Relaxed structures from a DFT study of ScBr3 adsorbed on Sc/Si-terminated ScSi(010) (axes c < a < b)

They can include metastable forms and reference structures, such as a clean host or a free molecule. Learned potentials proposed many of the starting structures, and made any amorphous part.

A slab (Br3Sc33Si32), relaxed in rev-vdW-DF2 with the first 32 atoms held:
68
Lattice="10.8048 0 0 -0.896 10.7675 0 0 0 22.5" pbc="T T F"
Sc 0.619 0.673 6
Sc 6.022 0.673 6
Sc 3.096 3.365 6
Sc 8.499 3.365 6
Sc 0.171 6.057 6
Sc 5.574 6.057 6
Sc 2.648 8.749 6
Sc 8.051 8.749 6
Si 3.321 0.673 6.562
Si 8.723 0.673 6.562
Si 0.395 3.365 6.562
Si 5.798 3.365 6.562
Si 2.873 6.057 6.562
Si 8.275 6.057 6.562
Si -0.053 8.749 6.562
Si 5.35 8.749 6.562
Si 4.559 2.019 8.182
Si 9.961 2.019 8.182
Si 1.634 4.711 8.182
Si 7.036 4.711 8.182
Si 4.111 7.403 8.182
Si 9.514 7.403 8.182
Si 1.186 10.095 8.182
Si 6.588 10.095 8.182
Sc 1.858 2.019 8.744
Sc 7.26 2.019 8.744
Sc 4.335 4.711 8.744
Sc 9.738 4.711 8.744
Sc 1.41 7.403 8.744
Sc 6.812 7.403 8.744
Sc 3.887 10.095 8.744
Sc 9.289 10.095 8.744
Sc 4.566 2.034 10.93
Sc 1.634 4.708 10.936
Sc 7.033 4.71 10.932
Sc 4.103 7.408 10.931
Sc 9.5 7.398 10.934
Sc 1.182 10.097 10.949
Sc 6.587 10.085 10.924
Sc 9.972 2.015 10.95
Si 1.863 2.016 11.515
Si 7.266 2.016 11.482
Si 4.327 4.715 11.493
Si 9.74 4.71 11.504
Si 1.399 7.403 11.505
Si 6.805 7.402 11.486
Si 3.887 10.098 11.497
Si 9.296 10.093 11.519
Si 6.047 0.673 13.122
Si 3.093 3.387 13.14
Si 8.478 3.371 13.124
Si 0.165 6.051 13.14
Si 2.639 8.749 13.137
Si 8.025 8.744 13.133
Si 0.65 0.665 13.191
Si 5.566 6.06 13.154
Sc 3.359 0.688 13.648
Sc 8.737 0.68 13.583
Sc 5.791 3.364 13.58
Sc 2.87 6.061 13.584
Sc 8.262 6.06 13.585
Sc 5.343 8.75 13.577
Sc 0.377 3.355 13.694
Sc -0.082 8.738 13.7
Sc 0.935 0.61 15.788
Br 3.459 0.838 16.334
Br -0.199 2.873 16.352
Br -0.387 8.884 16.409

A slab (Br3Sc33Si32), relaxed in rev-vdW-DF2 with the first 32 atoms held:
68
Lattice="10.8048 0 0 -0.896 10.7675 0 0 0 22.5" pbc="T T F"
Sc 0.619 0.673 6
Sc 6.022 0.673 6
Sc 3.096 3.365 6
Sc 8.499 3.365 6
Sc 0.171 6.057 6
Sc 5.574 6.057 6
Sc 2.648 8.749 6
Sc 8.051 8.749 6
Si 3.321 0.673 6.562
Si 8.723 0.673 6.562
Si 0.395 3.365 6.562
Si 5.798 3.365 6.562
Si 2.873 6.057 6.562
Si 8.275 6.057 6.562
Si -0.053 8.749 6.562
Si 5.35 8.749 6.562
Si 4.559 2.019 8.182
Si 9.961 2.019 8.182
Si 1.634 4.711 8.182
Si 7.036 4.711 8.182
Si 4.111 7.403 8.182
Si 9.514 7.403 8.182
Si 1.186 10.095 8.182
Si 6.588 10.095 8.182
Sc 1.858 2.019 8.744
Sc 7.26 2.019 8.744
Sc 4.335 4.711 8.744
Sc 9.738 4.711 8.744
Sc 1.41 7.403 8.744
Sc 6.812 7.403 8.744
Sc 3.887 10.095 8.744
Sc 9.289 10.095 8.744
Sc 9.968 2.033 10.934
Sc 1.626 4.718 10.926
Sc 7.035 4.705 10.935
Sc 4.098 7.394 10.934
Sc 9.508 7.409 10.931
Sc 1.19 10.097 10.934
Sc 6.588 10.094 10.948
Sc 4.568 2.01 10.958
Si 1.86 2.019 11.487
Si 7.268 2.014 11.511
Si 4.336 4.708 11.488
Si 9.726 4.715 11.492
Si 1.405 7.415 11.492
Si 6.806 7.397 11.505
Si 3.892 10.086 11.511
Si 9.294 10.101 11.504
Si 0.653 0.68 13.138
Si 3.061 3.397 13.094
Si 8.486 3.386 13.145
Si 5.57 6.022 13.139
Si 2.626 8.76 13.145
Si 8.049 8.75 13.142
Si 6.069 0.628 13.156
Si 0.161 6.067 13.151
Sc 0.385 3.376 13.578
Sc 2.861 6.066 13.579
Sc 8.27 6.058 13.583
Sc -0.054 8.755 13.583
Sc 3.363 0.722 13.66
Sc 8.76 0.696 13.665
Sc 5.753 3.317 13.662
Sc 5.33 8.709 13.668
Sc 6.298 0.418 15.763
Br 4.41 2.158 16.099
Br 8.76 0.923 16.378
Br 5.111 8.691 16.381

A slab (Br3Sc33Si32), relaxed in rev-vdW-DF2 with the first 32 atoms held:
68
Lattice="10.8048 0 0 -0.896 10.7675 0 0 0 22.5" pbc="T T F"
Sc 0.619 0.673 6
Sc 6.022 0.673 6
Sc 3.096 3.365 6
Sc 8.499 3.365 6
Sc 0.171 6.057 6
Sc 5.574 6.057 6
Sc 2.648 8.749 6
Sc 8.051 8.749 6
Si 3.321 0.673 6.562
Si 8.723 0.673 6.562
Si 0.395 3.365 6.562
Si 5.798 3.365 6.562
Si 2.873 6.057 6.562
Si 8.275 6.057 6.562
Si -0.053 8.749 6.562
Si 5.35 8.749 6.562
Si 4.559 2.019 8.182
Si 9.961 2.019 8.182
Si 1.634 4.711 8.182
Si 7.036 4.711 8.182
Si 4.111 7.403 8.182
Si 9.514 7.403 8.182
Si 1.186 10.095 8.182
Si 6.588 10.095 8.182
Sc 1.858 2.019 8.744
Sc 7.26 2.019 8.744
Sc 4.335 4.711 8.744
Sc 9.738 4.711 8.744
Sc 1.41 7.403 8.744
Sc 6.812 7.403 8.744
Sc 3.887 10.095 8.744
Sc 9.289 10.095 8.744
Sc 4.546 2.012 10.934
Sc 9.955 2.025 10.931
Sc 1.64 4.713 10.935
Sc 7.037 4.712 10.948
Sc 9.521 7.417 10.934
Sc 1.178 10.102 10.926
Sc 6.586 10.09 10.934
Sc 4.12 7.395 10.958
Si 1.853 2.03 11.492
Si 7.254 2.014 11.504
Si 4.342 4.704 11.511
Si 9.743 4.718 11.504
Si 1.413 7.403 11.487
Si 6.821 7.399 11.511
Si 3.887 10.093 11.487
Si 9.277 10.099 11.492
Si 6.018 0.639 13.138
Si 3.075 3.377 13.146
Si 8.497 3.367 13.142
Si 0.205 6.064 13.138
Si 2.613 8.781 13.094
Si 8.037 8.77 13.145
Si 0.608 0.682 13.151
Si 5.623 6.014 13.156
Sc 3.308 0.682 13.578
Sc 8.717 0.674 13.583
Sc 0.394 3.37 13.583
Sc -0.063 8.759 13.578
Sc 5.779 3.325 13.666
Sc 2.915 6.107 13.66
Sc 8.314 6.08 13.666
Sc 5.305 8.702 13.663
Sc 5.85 5.802 15.764
Br 3.966 7.545 16.099
Br 5.558 3.306 16.38
Br 8.312 6.304 16.379
